Relaxed point defects in Pb3ZrTi2O9 (Pmm2)

Each is one defect in a periodic cell, named by the atoms that it adds and removes. Nearby atoms may have rearranged, and its site needn't be the most stable one. Unless it was free, the lattice is the bulk crystal's, which may come from another functional.

N in place of one O atom (NO53Pb18Ti12Zr6, charge +1, atomic moments summing to 1.4 μB), relaxed in r2SCAN:
90
Lattice="3.966 0 -8.7339 7.932 0 8.7339 0 -11.7906 4.3669" pbc="T T T"
Pb 3.975 -0.009 -8.704
O 3.967 -1.922 -5.902
O 5.951 -0.004 -5.865
O 3.984 -5.893 -5.816
Pb 3.933 -7.993 -4.342
Pb 3.923 -3.799 -4.343
Pb 7.926 -0.003 -4.332
N 5.964 -5.899 -3.854
O 5.96 -1.937 -3.693
Ti 1.973 -1.908 -1.953
Ti 5.96 -9.872 -1.928
Zr 1.984 -5.894 -1.92
Ti 5.948 -1.921 -1.93
Zr 5.95 -5.895 -1.575
O 3.965 -9.88 -1.532
O 5.951 -7.986 -1.497
O 3.949 -5.894 -1.456
O 1.977 -3.803 -1.529
O 5.953 -3.808 -1.495
O 3.962 -1.915 -1.538
O 7.937 -1.913 -1.529
O 5.951 -0.001 -1.5
O 9.917 -0.002 -1.506
O 7.957 -5.899 -1.427
Pb 3.974 -11.789 0.035
Pb 3.899 -8.039 0.051
Pb 8.009 -8.026 0.067
Pb 8.006 -3.756 0.065
Pb 3.893 -3.745 0.051
O 1.947 -5.897 0.447
O 5.952 -5.904 0.546
O 9.965 -5.903 0.509
O 2 -9.869 0.661
O 5.954 -9.87 0.672
O 2 -1.923 0.667
O 5.952 -1.923 0.67
O 9.903 -1.931 0.668
Ti 1.981 -9.872 2.426
Ti 5.962 -9.883 2.434
Ti 9.921 -9.887 2.436
Zr 1.981 -5.895 2.408
Ti 1.976 -1.917 2.433
Ti 5.956 -1.909 2.43
Ti 9.91 -1.903 2.432
Zr 5.94 -5.895 2.525
Zr 9.93 -5.896 2.475
O 3.964 -9.867 2.834
O 7.939 -9.863 2.826
O 1.981 -7.975 2.823
O 1.988 -3.818 2.827
O 3.965 -1.925 2.84
O 7.932 -1.927 2.827
O 1.982 -11.788 2.858
O 5.938 -7.984 2.872
O 9.935 -7.983 2.859
O 3.949 -5.903 2.903
O 7.939 -5.9 2.899
O 5.936 -3.81 2.87
O 9.927 -3.808 2.856
O 5.95 -0.002 2.863
O 9.914 -0.003 2.859
Pb 3.958 -11.783 4.399
Pb 7.93 -11.789 4.394
Pb 3.983 -8.004 4.385
Pb 7.938 -7.96 4.408
Pb 3.978 -3.778 4.39
Pb 7.94 -3.822 4.407
O 5.941 -5.904 4.855
O 9.934 -5.891 4.851
O 1.992 -9.863 5.043
O 5.936 -9.86 5.022
O 9.945 -9.86 5.02
O 5.934 -1.932 5.021
O 9.933 -1.937 5.015
Ti 5.958 -9.88 6.785
Ti 9.915 -9.878 6.786
Zr 5.946 -5.895 6.814
Ti 5.958 -1.912 6.783
O 3.975 -9.877 7.202
O 7.933 -9.885 7.171
O 5.954 -7.983 7.212
O 9.911 -7.985 7.2
O 7.928 -5.895 7.248
O 5.951 -3.809 7.212
O 7.931 -1.91 7.169
Pb 7.927 -11.773 8.754
Pb 7.921 -7.927 8.76
Pb 7.922 -3.855 8.759
O 5.951 -9.861 9.406
O 7.937 -9.876 11.571

N in place of one O atom (NO53Pb18Ti12Zr6, charge +3, atomic moments summing to 1.5 μB), loosely relaxed in r2SCAN:
90
Lattice="3.966 0 -8.7339 7.932 0 8.7339 0 -11.7906 4.3669" pbc="T T T"
O 3.962 -1.937 -5.885
O 5.942 -0.08 -5.843
O 4.033 -5.91 -5.746
Pb 3.975 -11.761 -4.358
Pb 3.848 -8.029 -4.36
Pb 3.89 -3.786 -4.316
O 5.963 -1.903 -3.736
O 5.995 -7.206 -2.887
Ti 1.966 -1.864 -2.006
Ti 5.947 -1.811 -1.977
Ti 5.965 -10.084 -1.914
Zr 2.01 -5.857 -1.939
N 5.959 -7.92 -1.841
O 4.011 -5.924 -1.669
O 3.983 -9.859 -1.569
O 3.949 -1.864 -1.572
O 7.909 -5.941 -1.454
O 1.986 -3.769 -1.54
O 5.967 -3.662 -1.505
O 7.947 -1.86 -1.545
Zr 5.937 -5.574 -1.274
Pb 3.919 -11.773 0.061
Pb 7.98 -11.783 0.058
Pb 3.771 -8.045 0.059
Pb 8.177 -7.949 0.142
Pb 3.789 -3.548 0.12
Pb 8.099 -3.547 0.154
O 2.086 -5.926 0.418
O 5.932 -9.788 0.532
O 9.935 -5.993 0.51
O 2.029 -9.799 0.637
O 5.793 -5.897 0.644
O 2.001 -1.987 0.712
O 5.94 -1.883 0.677
O 9.896 -1.919 0.667
Ti 5.969 -9.829 2.303
Zr 2 -5.925 2.34
Ti 9.914 -9.867 2.395
Ti 1.977 -9.848 2.41
Ti 5.953 -1.897 2.438
Ti 9.918 -1.876 2.449
Zr 9.941 -5.879 2.485
Ti 1.961 -1.993 2.498
O 7.93 -9.855 2.736
Zr 5.893 -5.871 2.665
O 1.962 -11.774 2.811
O 9.93 -11.765 2.814
O 5.955 -11.726 2.796
O 3.969 -9.878 2.762
O 5.945 -7.978 2.832
O 9.9 -7.972 2.825
O 7.926 -5.882 2.836
O 9.939 -3.799 2.834
O 7.938 -1.918 2.798
O 1.992 -7.968 2.872
O 1.984 -3.878 2.902
O 5.91 -3.795 2.903
O 3.955 -1.944 2.853
O 3.871 -5.914 3.125
Pb 3.983 -11.724 4.369
Pb 7.907 -11.688 4.372
Pb 4.08 -8.103 4.398
Pb 7.947 -7.916 4.4
Pb 7.955 -3.834 4.404
Pb 3.993 -3.711 4.467
O 9.849 -5.87 4.827
O 6.023 -5.896 4.881
O 5.95 -9.894 5.025
O 9.915 -9.878 4.976
O 5.914 -1.904 5
O 9.936 -1.916 4.961
O 2.002 -9.985 5.057
Ti 9.896 -9.868 6.743
Ti 5.958 -9.878 6.789
Ti 5.959 -1.862 6.762
Zr 5.931 -5.853 6.857
O 7.937 -9.886 7.148
O 9.913 -7.975 7.148
O 7.934 -1.909 7.149
O 9.929 -11.772 7.225
O 3.945 -9.862 7.174
O 5.953 -7.976 7.199
O 5.937 -3.776 7.235
O 5.938 -11.784 7.251
O 7.938 -5.886 7.278
Pb 7.925 -11.762 8.741
Pb 7.915 -7.909 8.715
Pb 7.933 -3.782 8.716
O 5.94 -9.811 9.354
O 7.931 -9.868 11.525

N in place of one O atom (NO53Pb18Ti12Zr6, atomic moments summing to 0.7 μB), loosely relaxed in r2SCAN:
90
Lattice="3.966 0 -8.7339 7.932 0 8.7339 0 -11.7906 4.3669" pbc="T T T"
O 3.941 -1.981 -5.903
O 3.959 -5.903 -5.824
Pb 3.962 -11.782 -4.326
Pb 3.948 -7.953 -4.325
Pb 3.954 -3.837 -4.316
O 5.952 -5.913 -3.857
O 5.946 -1.939 -3.715
Ti 5.946 -1.904 -1.953
Ti 5.951 -9.815 -1.909
Zr 1.974 -5.884 -1.901
Zr 5.946 -5.876 -1.9
Ti 1.983 -1.907 -1.931
N 5.945 -11.787 -1.478
O 3.942 -9.805 -1.534
O 5.945 -7.936 -1.476
O 3.959 -5.886 -1.46
O 7.933 -5.888 -1.463
O 1.986 -3.8 -1.508
O 5.944 -3.799 -1.516
O 3.968 -1.908 -1.54
O 7.928 -1.914 -1.548
O 1.98 0 -1.482
Pb 3.938 -11.78 -0.025
Pb 7.936 -7.929 0.049
Pb 3.962 -3.82 0.036
Pb 7.928 -3.81 0.038
Pb 3.952 -7.932 0.052
O 1.985 -5.892 0.51
O 5.947 -5.879 0.505
O 9.92 -5.894 0.503
O 1.987 -9.876 0.672
O 5.952 -9.845 0.656
O 1.991 -1.905 0.697
O 5.962 -1.926 0.665
O 9.902 -1.927 0.67
Ti 1.989 -9.881 2.437
Ti 5.954 -9.872 2.418
Ti 9.918 -9.872 2.424
Ti 5.948 -1.92 2.427
Ti 9.91 -1.924 2.433
Zr 1.978 -5.912 2.47
Zr 5.949 -5.894 2.464
Zr 9.909 -5.893 2.464
Ti 1.983 -1.967 2.457
O 3.967 -9.879 2.828
O 7.933 -9.866 2.817
O 5.937 -7.979 2.849
O 9.923 -7.98 2.849
O 3.983 -1.98 2.83
O 7.927 -1.899 2.835
O 5.948 -11.786 2.854
O 9.914 -11.788 2.865
O 1.982 -7.989 2.86
O 3.966 -5.901 2.909
O 7.93 -5.93 2.906
O 1.976 -3.851 2.89
O 5.982 -3.82 2.851
O 9.875 -3.822 2.853
Pb 3.97 -11.782 4.401
Pb 7.928 -11.778 4.388
Pb 3.969 -7.953 4.407
Pb 7.93 -7.951 4.406
Pb 3.972 -3.843 4.417
Pb 7.921 -3.822 4.411
O 5.953 -5.893 4.869
O 9.912 -5.912 4.872
O 5.961 -9.865 5.031
O 9.911 -9.858 5.039
O 5.957 -1.925 5.031
O 9.915 -1.911 5.039
O 1.992 -9.884 5.065
Ti 5.954 -9.86 6.794
Ti 9.913 -9.856 6.801
Zr 5.949 -5.886 6.831
Ti 5.944 -1.91 6.794
O 5.919 -11.788 7.225
O 9.939 -11.788 7.231
O 7.93 -9.89 7.2
O 3.985 -9.806 7.198
O 5.984 -7.963 7.211
O 9.874 -7.96 7.22
O 5.944 -3.804 7.221
O 7.929 -1.91 7.198
O 7.929 -5.855 7.281
Pb 3.975 -11.78 8.715
Pb 7.928 -11.784 8.763
Pb 7.922 -7.949 8.774
Pb 7.918 -3.824 8.769
O 5.96 -9.862 9.395
O 7.932 -9.881 11.564

N in place of one O atom (NO53Pb18Ti12Zr6, charge +2, atomic moments summing to 0.7 μB), loosely relaxed in r2SCAN:
90
Lattice="3.966 0 -8.7339 7.932 0 8.7339 0 -11.7906 4.3669" pbc="T T T"
O 3.963 -1.925 -5.886
O 5.942 -0.051 -5.838
O 4.037 -5.909 -5.719
Pb 3.97 -11.771 -4.364
Pb 3.914 -8.03 -4.335
Pb 3.9 -3.765 -4.322
O 5.967 -1.916 -3.725
O 5.984 -7.216 -2.85
Ti 5.969 -10 -1.969
Ti 1.964 -1.873 -2.005
Ti 5.951 -1.851 -1.962
Zr 1.984 -5.868 -1.948
N 5.946 -7.935 -1.7
O 3.97 -9.868 -1.587
O 3.959 -5.816 -1.604
O 3.949 -1.886 -1.579
O 1.956 -3.767 -1.544
O 5.976 -3.704 -1.489
O 7.951 -1.876 -1.546
O 7.959 -5.856 -1.381
Zr 5.941 -5.7 -1.353
Pb 3.951 -11.758 0.037
Pb 7.948 -11.774 0.04
Pb 3.838 -8.021 0.042
Pb 8.121 -7.952 0.115
Pb 3.809 -3.625 0.07
Pb 8.077 -3.617 0.117
O 2.054 -5.905 0.433
O 9.981 -5.982 0.528
O 2.018 -9.815 0.639
O 5.934 -9.786 0.572
O 5.78 -5.935 0.63
O 2.003 -1.965 0.701
O 5.935 -1.877 0.667
O 9.911 -1.913 0.662
Ti 5.96 -9.836 2.34
Ti 1.986 -9.853 2.409
Ti 9.916 -9.862 2.399
Zr 1.995 -5.906 2.353
Ti 5.955 -1.896 2.428
Ti 9.913 -1.878 2.439
Zr 9.948 -5.884 2.496
Ti 1.968 -1.951 2.479
Zr 5.891 -5.882 2.633
O 1.97 -11.778 2.807
O 9.926 -11.766 2.817
O 5.954 -11.746 2.807
O 3.968 -9.877 2.772
O 7.933 -9.861 2.753
O 5.953 -7.98 2.847
O 9.901 -7.973 2.828
O 7.924 -5.874 2.81
O 9.947 -3.797 2.832
O 7.933 -1.919 2.79
O 1.988 -7.962 2.868
O 1.987 -3.857 2.894
O 5.9 -3.796 2.881
O 3.957 -1.926 2.856
O 3.873 -5.913 3.121
Pb 3.983 -11.755 4.361
Pb 7.914 -11.709 4.375
Pb 4.015 -8.081 4.425
Pb 7.94 -7.932 4.389
Pb 7.951 -3.846 4.386
Pb 3.993 -3.705 4.45
O 9.827 -5.856 4.822
O 6.03 -5.879 4.872
O 2.001 -9.958 5.002
O 5.965 -9.901 5.021
O 9.909 -9.882 4.983
O 5.917 -1.911 5
O 9.929 -1.922 4.963
Ti 9.905 -9.864 6.748
Ti 5.96 -9.879 6.782
Zr 5.951 -5.863 6.845
Ti 5.958 -1.867 6.762
O 9.919 -7.968 7.147
O 7.931 -1.89 7.15
O 5.942 -11.783 7.245
O 9.92 -11.774 7.222
O 3.956 -9.867 7.154
O 7.935 -9.876 7.161
O 5.948 -7.971 7.194
O 5.957 -3.775 7.231
O 7.934 -5.873 7.299
Pb 7.929 -11.76 8.739
Pb 7.907 -7.921 8.734
Pb 7.927 -3.779 8.73
O 5.946 -9.812 9.359
O 7.933 -9.87 11.526

Al in place of one Ti atom (AlO54Pb18Ti11Zr6, charge -1), loosely relaxed in r2SCAN:
90
Lattice="3.966 0 -8.7339 7.932 0 8.7339 0 -11.7906 4.3669" pbc="T T T"
O 3.978 -1.904 -5.898
O 3.975 -5.79 -5.83
Pb 3.956 -3.815 -4.337
Pb 4.156 -8.102 -4.223
O 5.953 -6.004 -3.849
O 5.965 -1.877 -3.682
Al 5.958 -9.877 -1.974
Zr 1.986 -5.901 -1.897
Zr 5.951 -5.936 -1.885
Ti 1.981 -1.926 -1.94
Ti 5.959 -1.915 -1.918
O 3.994 -9.865 -1.568
O 5.949 -11.714 -1.549
O 5.945 -8.046 -1.528
O 3.968 -5.912 -1.461
O 7.936 -5.913 -1.451
O 1.995 -3.814 -1.515
O 5.947 -3.835 -1.536
O 3.965 -1.919 -1.523
O 7.927 -1.917 -1.514
O 1.983 -0.007 -1.499
O 5.938 -0.004 -1.466
O 9.912 -0.003 -1.477
Pb 4.009 -11.755 0.003
Pb 7.907 -11.755 0.009
Pb 4.026 -8.016 0.022
Pb 7.874 -8.015 0.02
Pb 3.962 -3.827 0.037
Pb 7.96 -3.848 0.047
Pb 7.95 -0.018 0.047
O 5.946 -5.955 0.509
O 1.976 -5.831 0.505
O 9.945 -5.825 0.518
O 1.99 -9.883 0.676
O 5.967 -9.86 0.717
O 2.003 -1.904 0.682
O 5.943 -1.93 0.67
O 9.911 -1.94 0.678
Ti 2.002 -9.887 2.442
Ti 9.93 -9.874 2.447
Ti 1.992 -1.864 2.441
Ti 5.962 -1.915 2.43
Ti 9.912 -1.916 2.439
Ti 5.968 -9.878 2.483
Zr 1.982 -5.872 2.463
Zr 5.939 -5.912 2.479
Zr 9.936 -5.925 2.483
O 3.961 -9.866 2.831
O 1.97 -7.964 2.816
O 9.867 -7.979 2.821
O 5.92 -3.808 2.845
O 3.967 -1.887 2.847
O 7.927 -1.904 2.815
O 7.933 -9.896 2.863
O 5.981 -7.978 2.867
O 3.963 -5.873 2.923
O 7.934 -5.844 2.888
O 2.011 -3.781 2.882
O 9.914 -3.799 2.868
O 9.921 0.001 2.867
Pb 0.056 -11.774 4.422
Pb 3.94 -11.786 4.419
Pb 7.947 -7.963 4.41
Pb 7.962 -3.882 4.416
Pb 3.984 -3.794 4.4
Pb 3.872 -8.022 4.459
O 5.995 -5.871 4.877
O 9.855 -5.826 4.878
O 5.937 -9.863 5.028
O 9.942 -9.872 5.038
O 1.94 -9.777 4.966
O 5.942 -1.907 5.049
O 9.925 -1.932 5.035
Ti 5.911 -9.876 6.789
Ti 9.954 -9.88 6.799
Zr 5.952 -5.903 6.834
Ti 5.971 -1.905 6.808
O 3.937 -9.864 7.15
O 5.947 -11.782 7.228
O 7.934 -9.874 7.199
O 5.965 -7.978 7.226
O 9.904 -7.978 7.222
O 5.938 -3.814 7.221
O 7.937 -1.918 7.189
O 7.934 -5.885 7.286
Pb 7.927 -11.778 8.753
Pb 7.937 -8.014 8.762
Pb 7.918 -3.881 8.805
O 5.955 -9.883 9.415
O 7.927 -9.878 11.559

Al in place of one Ti atom (AlO54Pb18Ti11Zr6, charge +1), loosely relaxed in r2SCAN:
90
Lattice="3.966 0 -8.7339 7.932 0 8.7339 0 -11.7906 4.3669" pbc="T T T"
O 3.977 -5.864 -5.86
O 3.979 -1.922 -5.913
Pb 3.942 -11.789 -4.293
Pb 3.93 -7.983 -4.3
Pb 4.012 -3.845 -4.347
Pb 3.956 -0.122 -4.325
O 5.993 -5.899 -3.869
O 5.951 -1.981 -3.701
O 2.005 -1.899 -3.667
O 4.936 -9.881 -2.857
Zr 5.982 -5.981 -1.899
Zr 1.988 -5.88 -1.943
Ti 5.966 -1.952 -1.937
Ti 1.987 -1.893 -1.903
O 4.049 -9.873 -1.624
O 7.931 -1.925 -1.56
O 3.979 -5.906 -1.498
O 2.003 -3.801 -1.497
O 5.941 -3.831 -1.516
O 3.976 -1.882 -1.521
O 6.011 -11.785 -1.382
Al 6.106 -9.871 -1.383
O 6.052 -7.997 -1.415
O 7.962 -5.851 -1.44
Pb 3.994 -3.825 0.033
Pb 7.943 -3.807 0.012
Pb 4.027 -0.014 0.002
Pb 8.028 -7.856 0.086
Pb 3.938 -7.769 0.077
O 2.043 -9.857 0.529
O 5.976 -9.887 0.532
O 2.065 -5.994 0.517
O 5.905 -5.882 0.495
O 9.941 -5.934 0.495
O 5.926 -1.897 0.648
O 9.924 -1.932 0.632
O 2.008 -1.85 0.682
Ti 2.028 -9.873 2.294
Ti 5.957 -9.885 2.33
Ti 9.966 -9.876 2.4
Ti 5.96 -1.917 2.416
Ti 9.921 -1.907 2.393
Ti 2.017 -1.849 2.445
Zr 1.988 -5.913 2.493
Zr 5.968 -5.87 2.454
Zr 9.927 -5.885 2.468
O 3.969 -9.882 2.738
O 5.938 -11.779 2.827
O 9.896 -11.789 2.835
O 7.902 -9.878 2.768
O 5.933 -8.002 2.797
O 9.902 -7.982 2.821
O 2.025 -3.818 2.831
O 5.964 -3.817 2.838
O 9.908 -3.802 2.834
O 4.002 -1.923 2.841
O 7.949 -1.921 2.811
O 9.942 -0.002 2.839
O 1.978 -11.731 2.891
O 1.976 -8.038 2.889
O 3.983 -5.96 2.909
O 7.937 -5.918 2.886
O 5.975 -0.011 2.865
Pb 7.931 -11.762 4.354
Pb 7.928 -7.99 4.365
Pb 4.078 -7.918 4.4
Pb 3.929 -3.832 4.397
Pb 7.978 -3.797 4.385
Pb 4.05 -0.077 4.45
Pb 7.92 -0.021 4.39
O 5.917 -6.01 4.85
O 9.908 -5.864 4.84
O 5.918 -9.859 5.045
O 9.91 -9.868 5.036
O 5.997 -1.913 5.03
Ti 5.883 -9.876 6.811
Ti 9.793 -9.862 6.802
Zr 5.97 -5.884 6.813
Ti 5.982 -1.913 6.795
O 3.982 -9.898 7.221
O 7.924 -9.873 7.155
O 5.958 -7.965 7.219
O 9.93 -7.965 7.167
O 5.969 -3.813 7.211
O 7.946 -1.934 7.173
O 7.949 -5.871 7.281
Pb 7.913 -7.899 8.771
Pb 7.949 -3.801 8.776
O 6.011 -9.87 9.375
O 7.947 -9.874 11.546

Al in place of one Ti atom (AlO54Pb18Ti11Zr6, charge +2, atomic moments summing to 0.9 μB), loosely relaxed in r2SCAN:
90
Lattice="3.966 0 -8.7339 7.932 0 8.7339 0 -11.7906 4.3669" pbc="T T T"
O 3.98 -1.915 -5.899
O 3.977 -5.891 -5.845
Pb 3.905 -7.957 -4.344
Pb 4.021 -3.844 -4.335
Pb 3.957 -0.143 -4.286
O 5.991 -5.89 -3.867
O 5.953 -1.979 -3.699
O 2.006 -1.889 -3.658
O 4.861 -9.897 -2.805
Zr 5.98 -5.991 -1.895
Zr 1.993 -5.884 -1.936
Ti 5.973 -1.951 -1.933
Ti 2.001 -1.892 -1.893
O 4.015 -9.882 -1.607
O 7.94 -1.923 -1.559
O 3.982 -5.895 -1.481
O 1.992 -3.8 -1.493
O 5.949 -3.83 -1.509
O 3.978 -1.882 -1.516
O 9.914 0 -1.513
O 6.001 -11.774 -1.393
Al 6.128 -9.877 -1.353
O 6.036 -8.016 -1.443
O 7.962 -5.849 -1.441
Pb 4.002 -3.831 0.029
Pb 7.937 -3.814 0.011
Pb 4.043 -0.008 0.01
Pb 11.867 -0.006 0.013
Pb 8.04 -7.844 0.089
Pb 3.928 -7.744 0.114
O 2.043 -9.857 0.534
O 5.975 -9.888 0.536
O 2.063 -6.005 0.52
O 9.931 -5.952 0.498
O 5.923 -5.886 0.497
O 5.933 -1.899 0.643
O 9.954 -1.909 0.633
O 1.99 -1.844 0.683
Ti 2.037 -9.867 2.297
Ti 5.961 -9.885 2.335
Ti 9.946 -9.874 2.409
Ti 5.964 -1.916 2.412
Ti 9.935 -1.899 2.398
Ti 2.015 -1.843 2.448
Zr 1.993 -5.909 2.496
Zr 5.971 -5.869 2.459
Zr 9.926 -5.872 2.468
O 3.973 -9.885 2.74
O 5.944 -11.78 2.833
O 7.913 -9.881 2.772
O 5.94 -8.005 2.797
O 9.917 -7.981 2.83
O 2.014 -3.815 2.832
O 5.975 -3.814 2.84
O 9.916 -3.798 2.837
O 4.002 -1.924 2.838
O 7.958 -1.916 2.818
O 1.98 -11.729 2.902
O 1.977 -8.036 2.891
O 3.986 -5.959 2.905
O 7.942 -5.923 2.898
O 5.977 -0.014 2.867
Pb 7.927 -11.76 4.367
Pb 7.923 -7.981 4.372
Pb 4.091 -7.914 4.402
Pb 3.923 -3.835 4.392
Pb 7.976 -3.78 4.383
Pb 7.918 -0.021 4.396
Pb 4.066 -0.082 4.451
O 5.919 -6.02 4.85
O 9.927 -5.891 4.844
O 5.925 -9.86 5.039
O 9.908 -9.872 5.034
O 6 -1.911 5.038
Ti 5.881 -9.875 6.808
Ti 9.767 -9.862 6.803
Zr 5.974 -5.885 6.813
Ti 5.969 -1.922 6.803
O 9.946 -11.783 7.21
O 3.986 -9.905 7.216
O 7.912 -9.87 7.162
O 5.952 -7.967 7.221
O 9.948 -7.975 7.17
O 5.984 -3.814 7.214
O 7.949 -1.914 7.207
O 7.953 -5.891 7.284
Pb 7.909 -7.898 8.781
Pb 7.957 -3.797 8.782
O 6.002 -9.873 9.387
O 7.951 -9.876 11.574

Cr in place of one Ti atom (CrO54Pb18Ti11Zr6, charge +2), loosely relaxed in r2SCAN:
90
Lattice="3.966 0 -8.7339 7.932 0 8.7339 0 -11.7906 4.3669" pbc="T T T"
O 3.988 -1.884 -5.893
O 3.964 -5.909 -5.837
Pb 3.896 -7.92 -4.34
Pb 3.951 -3.836 -4.329
Pb 3.964 -0.007 -4.295
O 5.952 -5.896 -3.863
O 5.947 -1.89 -3.713
Cr 5.945 -9.884 -1.884
Zr 1.991 -5.895 -1.903
Zr 5.95 -5.884 -1.904
Ti 1.983 -1.897 -1.931
Ti 5.953 -1.91 -1.948
O 5.955 -11.662 -1.485
O 4.167 -9.873 -1.502
O 5.954 -8.097 -1.527
O 2.04 -8 -1.53
O 3.976 -5.945 -1.464
O 7.923 -5.934 -1.46
O 1.984 -3.817 -1.513
O 5.943 -3.827 -1.535
O 3.965 -1.917 -1.531
O 7.931 -1.928 -1.545
O 5.941 -0.012 -1.485
O 9.92 -0.004 -1.504
Pb 3.955 -3.805 0.033
Pb 7.933 -3.81 0.023
Pb 3.994 -0.014 0.024
Pb 7.934 -11.783 0.076
Pb 3.945 -7.887 0.081
Pb 7.94 -7.918 0.078
O 1.987 -5.99 0.51
O 5.954 -5.981 0.492
O 9.922 -5.954 0.501
O 2.026 -9.863 0.591
O 5.96 -9.87 0.701
O 1.99 -1.923 0.685
O 5.924 -1.92 0.671
O 9.939 -1.913 0.67
Ti 1.991 -9.871 2.352
Ti 5.945 -9.872 2.447
Ti 9.922 -9.873 2.404
Ti 1.982 -1.944 2.442
Ti 5.931 -1.9 2.433
Ti 9.928 -1.894 2.434
Zr 1.982 -5.926 2.479
Zr 5.953 -5.89 2.457
Zr 9.911 -5.879 2.467
O 3.947 -9.878 2.833
O 7.941 -9.875 2.844
O 9.919 -7.976 2.847
O 1.984 -3.813 2.816
O 5.938 -3.8 2.841
O 9.926 -3.794 2.846
O 3.944 -1.885 2.839
O 7.932 -1.884 2.825
O 1.98 -11.773 2.865
O 1.981 -8.007 2.862
O 5.942 -7.971 2.875
O 3.968 -5.909 2.902
O 7.931 -5.88 2.912
Pb 7.935 -11.777 4.395
Pb 11.859 -11.789 4.382
Pb 7.933 -7.953 4.398
Pb 4.021 -7.914 4.406
Pb 3.972 -3.843 4.402
Pb 7.921 -3.814 4.391
Pb 7.919 -0.034 4.423
O 5.917 -5.906 4.868
O 9.956 -5.919 4.867
O 5.932 -9.873 5.048
O 5.96 -1.911 5.032
O 9.92 -1.899 5.04
O 9.949 -9.873 5.062
O 1.983 -9.899 5.239
Ti 5.999 -9.871 6.802
Ti 9.852 -9.869 6.816
Zr 5.939 -5.901 6.831
Ti 5.943 -1.916 6.796
O 7.927 -9.876 7.135
O 5.901 -11.765 7.244
O 9.962 -11.767 7.246
O 3.783 -9.875 7.232
O 5.893 -8.004 7.213
O 5.949 -3.822 7.221
O 7.931 -1.915 7.204
O 7.933 -5.958 7.255
Pb 7.921 -7.861 8.806
Pb 7.929 -3.794 8.767
O 5.917 -9.871 9.375
O 7.938 -9.881 11.531

Cr in place of one Ti atom (CrO54Pb18Ti11Zr6, charge -2, atomic moments summing to 1.8 μB), loosely relaxed in r2SCAN:
90
Lattice="3.966 0 -8.7339 7.932 0 8.7339 0 -11.7906 4.3669" pbc="T T T"
O 3.957 -1.931 -5.922
O 5.954 -0.042 -5.89
O 3.972 -5.819 -5.822
Pb 3.963 -0.018 -4.369
Pb 4.004 -11.782 -4.313
Pb 3.951 -3.831 -4.345
Pb 7.943 -0.014 -4.348
Pb 4.156 -8.142 -4.178
O 5.958 -5.956 -3.847
O 5.941 -1.913 -3.707
Zr 1.972 -5.886 -1.907
Zr 5.953 -5.892 -1.881
Ti 1.981 -1.919 -1.931
Ti 5.936 -1.898 -1.936
Cr 5.957 -9.871 -1.716
O 3.93 -9.856 -1.546
O 5.947 -7.933 -1.503
O 3.955 -5.885 -1.477
O 7.944 -5.886 -1.453
O 1.977 -3.823 -1.483
O 5.949 -3.816 -1.503
O 3.961 -1.923 -1.524
O 7.928 -1.915 -1.526
Pb 3.956 -7.928 0.02
Pb 7.943 -7.934 0.034
Pb 3.965 -3.834 0.036
Pb 7.927 -3.813 0.031
O 2.005 -5.923 0.526
O 5.925 -5.888 0.515
O 9.932 -5.932 0.524
O 1.963 -9.871 0.628
O 5.941 -9.882 0.551
O 1.995 -1.923 0.661
O 5.952 -1.914 0.655
O 9.909 -1.923 0.655
Ti 1.985 -9.895 2.393
Ti 5.938 -9.876 2.354
Ti 9.928 -9.87 2.45
Ti 1.985 -1.907 2.433
Ti 5.961 -1.923 2.423
Ti 9.896 -1.923 2.422
Zr 1.985 -5.908 2.497
Zr 5.928 -5.929 2.483
Zr 9.933 -5.933 2.494
O 5.932 -11.774 2.841
O 3.962 -9.862 2.8
O 7.918 -9.886 2.797
O 5.992 -7.982 2.791
O 5.955 -3.808 2.839
O 9.905 -3.811 2.834
O 3.976 -1.931 2.829
O 7.929 -1.902 2.799
O 1.982 -11.786 2.872
O 9.928 -11.786 2.886
O 1.986 -7.98 2.87
O 9.872 -7.973 2.858
O 7.929 -5.856 2.878
O 3.964 -5.808 2.911
O 1.982 -3.814 2.872
O 5.949 -0.003 2.866
O 9.909 -0.007 2.858
Pb 3.928 -11.776 4.402
Pb 7.917 -11.772 4.364
Pb 7.909 -7.98 4.359
Pb 7.936 -3.902 4.407
Pb 3.976 -3.832 4.392
Pb 7.919 -0.005 4.397
Pb 3.795 -8.145 4.542
O 6.02 -5.827 4.874
O 9.843 -5.798 4.874
O 5.933 -9.87 5.033
O 9.916 -9.88 5.029
O 5.947 -1.906 5.043
O 9.925 -1.924 5.034
O 2.009 -9.736 5.101
Ti 5.942 -9.874 6.801
Ti 9.924 -9.876 6.8
Zr 5.955 -5.882 6.832
Ti 5.954 -1.897 6.814
O 4.01 -9.852 7.217
O 7.928 -9.88 7.203
O 5.977 -7.961 7.209
O 9.891 -7.961 7.194
O 5.951 -3.819 7.249
O 7.936 -1.92 7.22
O 7.931 -5.873 7.302
Pb 7.914 -7.963 8.773
Pb 7.92 -3.827 8.779
O 5.997 -9.862 9.411
O 7.948 -9.863 11.589
